Relaxed structures: P63/mmc Mg(10-11) on I4/mmm Gd2BiO2(101)

3 cells of Mg(10-11) on 2 of Gd2BiO2(101), with [01-1-1] along [1-1-1]; the film is strained by +3.1% and −4.9% in the plane and +1.0% along its normal. The learned potential PET-MAD placed the film on the substrate, for up to three pairs of terminations. DFT then relaxed up to 6 Å on each side of the interface, with the rest of the substrate held and the rest of the film rigid, and the same atoms of each slab alone.

The interface (Bi8Gd16Mg30O16), relaxed in r2SCAN+rVV10:
70
Lattice="1.941 7.029 0 -7.7642 0 0 0 0 40.32" pbc="T T F"
O -3.886 0.632 7.432
O -0.004 0.632 7.432
Gd -5.827 1.556 7.881
Gd -1.945 1.556 7.881
Gd -5.826 6.052 9.055
Gd -1.944 6.052 9.055
O -5.827 0.037 9.329
O -1.945 0.037 9.329
Bi -3.898 3.372 9.941
Bi -0.016 3.372 9.941
O -5.825 6.543 11.169
O -1.943 6.543 11.169
Gd -5.826 0.564 11.571
Gd -1.944 0.564 11.571
Gd -5.823 4.843 12.681
Gd -1.941 4.843 12.681
O -3.882 5.927 12.993
O 0 5.927 12.993
Bi -3.882 2.144 13.925
Bi 0 2.144 13.925
O -5.823 5.391 14.858
O -1.941 5.391 14.858
Gd -3.882 6.474 15.17
Gd 0 6.474 15.17
Gd -1.941 3.749 16.367
Gd -5.822 3.752 16.38
O -3.883 4.839 16.738
O 0.001 4.852 16.736
Bi 0.014 1.085 17.454
Bi -3.902 1.021 17.571
O -1.933 4.24 18.574
O -5.835 4.255 18.588
Gd -0.015 5.309 18.948
Gd -3.868 5.267 18.954
Gd -1.919 2.491 19.904
Gd -5.847 2.573 19.996
O -3.852 3.553 20.524
O -0.036 3.619 20.565
Bi -7.728 0.052 20.855
Bi -3.926 0.157 21.101
Mg -3.716 2.996 22.482
Mg -0.193 3.482 22.574
Mg -1.751 0.665 23.073
Mg -5.517 5.291 23.125
Mg -6.078 0.982 23.205
Mg -2.291 5.573 23.432
Mg -5.595 3.154 25.255
Mg 0.183 5.447 25.374
Mg -3.691 0.812 25.457
Mg -2.349 3.514 25.55
Mg -0.336 1.297 25.709
Mg -4.283 5.968 25.793
Mg -5.657 1.162 27.913
Mg 0.166 3.505 27.913
Mg -1.775 5.848 27.913
Mg -2.429 1.658 28.274
Mg -4.37 4.001 28.274
Mg 1.453 6.344 28.274
Mg 0.069 1.522 30.36
Mg -1.872 3.865 30.36
Mg -3.813 6.208 30.36
Mg -4.484 2.061 30.711
Mg -6.425 4.404 30.711
Mg -0.602 6.747 30.711
Mg -1.952 1.884 32.846
Mg -3.893 4.227 32.846
Mg -5.834 6.57 32.846
Mg -4.654 0.136 33.127
Mg -6.595 2.479 33.127
Mg -0.771 4.822 33.127

The strained slab of P63/mmc Mg(10-11) alone (Mg30), relaxed in r2SCAN+rVV10:
30
Lattice="1.941 7.029 0 -7.7642 0 0 0 0 24" pbc="T T F"
Mg -1.51 0.274 6.846
Mg -3.451 2.618 6.847
Mg -5.393 4.96 6.845
Mg -6.176 0.884 7.113
Mg -0.353 3.227 7.114
Mg -2.294 5.57 7.114
Mg -3.625 0.708 9.292
Mg -5.565 3.051 9.291
Mg 0.258 5.394 9.292
Mg -0.445 1.285 9.658
Mg -2.386 3.628 9.659
Mg -4.327 5.971 9.657
Mg -5.691 1.157 11.826
Mg 0.132 3.5 11.826
Mg -1.809 5.843 11.826
Mg -2.463 1.653 12.188
Mg -4.404 3.996 12.188
Mg 1.42 6.339 12.188
Mg 0.035 1.517 14.274
Mg -1.906 3.86 14.274
Mg -3.847 6.203 14.274
Mg -4.518 2.057 14.625
Mg -6.459 4.4 14.625
Mg -0.636 6.743 14.625
Mg -1.986 1.88 16.759
Mg -3.927 4.223 16.759
Mg -5.868 6.566 16.759
Mg -4.687 0.131 17.041
Mg -6.628 2.474 17.041
Mg -0.805 4.817 17.041

The interface (Bi8Gd16Mg30O16), relaxed in r2SCAN+rVV10:
70
Lattice="1.941 7.029 0 -7.7642 0 0 0 0 38.4" pbc="T T F"
Bi -3.888 3.99 6.58
Bi -0.006 3.99 6.58
O -3.886 0.405 6.723
O -0.004 0.405 6.723
Gd -5.829 1.353 6.999
Gd -1.947 1.353 6.999
Gd -5.827 5.974 8.348
Gd -1.945 5.974 8.348
O -5.826 0.004 8.68
O -1.944 0.004 8.68
Bi -3.878 3.176 9.576
Bi 0.004 3.176 9.576
O -5.825 6.472 10.532
O -1.943 6.472 10.532
Gd -5.827 0.499 10.855
Gd -1.944 0.499 10.855
Gd -5.823 4.843 12.053
Gd -1.941 4.843 12.053
O -3.882 5.927 12.364
O 0 5.927 12.364
Bi -3.882 2.144 13.297
Bi 0 2.144 13.297
O -5.823 5.391 14.23
O -1.941 5.391 14.23
Gd -3.882 6.474 14.541
Gd 0 6.474 14.541
Gd -5.821 3.72 15.727
Gd -1.943 3.715 15.713
O -3.882 4.801 16.102
O 0 4.804 16.094
Bi -3.915 0.931 17.133
Bi 0.025 0.925 17.138
O -1.943 4.263 17.936
O -5.822 4.288 17.962
Gd -0.011 5.345 18.233
Gd -3.874 5.315 18.265
Gd -1.927 2.499 19.221
Gd -5.835 2.545 19.269
O -3.864 3.535 19.832
O -0.02 3.622 19.803
Mg -2.168 6.786 21.574
Mg -0.256 4.191 21.681
Mg -3.679 3.683 21.81
Mg -5.545 6.125 21.997
Mg -1.592 1.385 22.418
Mg -6.245 1.7 22.407
Mg -6.04 3.958 24.319
Mg -0.299 6.166 24.308
Mg -4.048 1.591 24.395
Mg -3.457 5.722 24.428
Mg -1.482 3.413 24.698
Mg -7.454 0.942 24.898
Mg -2.123 1.123 26.897
Mg -4.065 3.466 26.897
Mg -6.006 5.809 26.897
Mg -5.352 0.627 27.258
Mg 0.471 2.97 27.258
Mg -1.47 5.313 27.258
Mg -0.086 0.763 29.345
Mg -2.027 3.106 29.345
Mg -3.968 5.449 29.345
Mg -3.297 0.224 29.695
Mg -5.238 2.567 29.695
Mg 0.585 4.91 29.695
Mg -5.829 0.401 31.83
Mg -0.005 2.744 31.83
Mg -1.947 5.087 31.83
Mg -3.127 2.149 32.112
Mg -5.068 4.492 32.112
Mg 0.755 6.835 32.112

The interface (Bi8Gd16Mg30O16), relaxed in r2SCAN+rVV10:
70
Lattice="1.941 7.029 0 -7.7642 0 0 0 0 40.32" pbc="T T F"
O -3.882 6.394 7.294
O 0 6.394 7.294
Gd -5.821 5.443 7.36
Gd -1.939 5.443 7.36
Bi -3.887 2.952 8.645
Bi -0.005 2.952 8.645
O -5.824 6.301 9.265
O -1.942 6.301 9.265
Gd -5.825 0.32 9.419
Gd -1.943 0.32 9.419
Gd -5.824 4.796 10.921
Gd -1.942 4.796 10.921
O -3.883 5.925 11.129
O -0.001 5.925 11.129
Bi -3.882 2.144 12.064
Bi 0 2.144 12.064
O -5.823 5.391 12.997
O -1.941 5.391 12.997
Gd -3.882 6.474 13.309
Gd 0 6.474 13.309
Gd -5.823 3.771 14.551
Gd -1.941 3.771 14.551
O -3.882 4.854 14.863
O 0 4.854 14.863
Bi 0.008 1.201 15.414
Bi -3.878 1.115 15.874
O -5.826 4.379 16.722
O -1.936 4.391 16.76
Gd -3.888 5.49 16.974
Gd 0.012 5.514 16.963
Gd -5.833 2.787 18.296
Gd -1.932 2.786 18.361
O -3.873 3.882 18.595
O -0.009 3.919 18.566
Bi -7.701 0.17 19.31
O -5.843 3.48 20.486
O -1.93 3.586 20.556
Gd -3.931 4.705 20.621
Gd 0.027 4.695 20.614
Bi -3.763 0.352 20.747
Mg -5.992 1.945 21.739
Mg -1.998 2.391 22.168
Mg 1.649 6.697 23.206
Mg -1.799 6.259 23.495
Mg -4.306 3.949 23.78
Mg 0.332 3.851 23.849
Mg -0.378 1.656 25.737
Mg -4.165 6.457 25.716
Mg -2.165 4.112 25.81
Mg -3.561 1.313 25.897
Mg 0.324 5.977 26.073
Mg -5.597 3.537 26.325
Mg -6.078 1.359 28.321
Mg -0.254 3.702 28.321
Mg -2.196 6.045 28.321
Mg -1.542 0.864 28.682
Mg -3.483 3.207 28.682
Mg -5.424 5.55 28.682
Mg -4.04 1 30.769
Mg -5.981 3.342 30.769
Mg -0.158 5.685 30.769
Mg -7.251 0.46 31.119
Mg -1.428 2.803 31.119
Mg -3.369 5.146 31.119
Mg -2.018 0.637 33.254
Mg -3.96 2.98 33.254
Mg -5.901 5.323 33.254
Mg -5.14 0.043 33.536
Mg -7.081 2.386 33.536
Mg -1.258 4.729 33.536
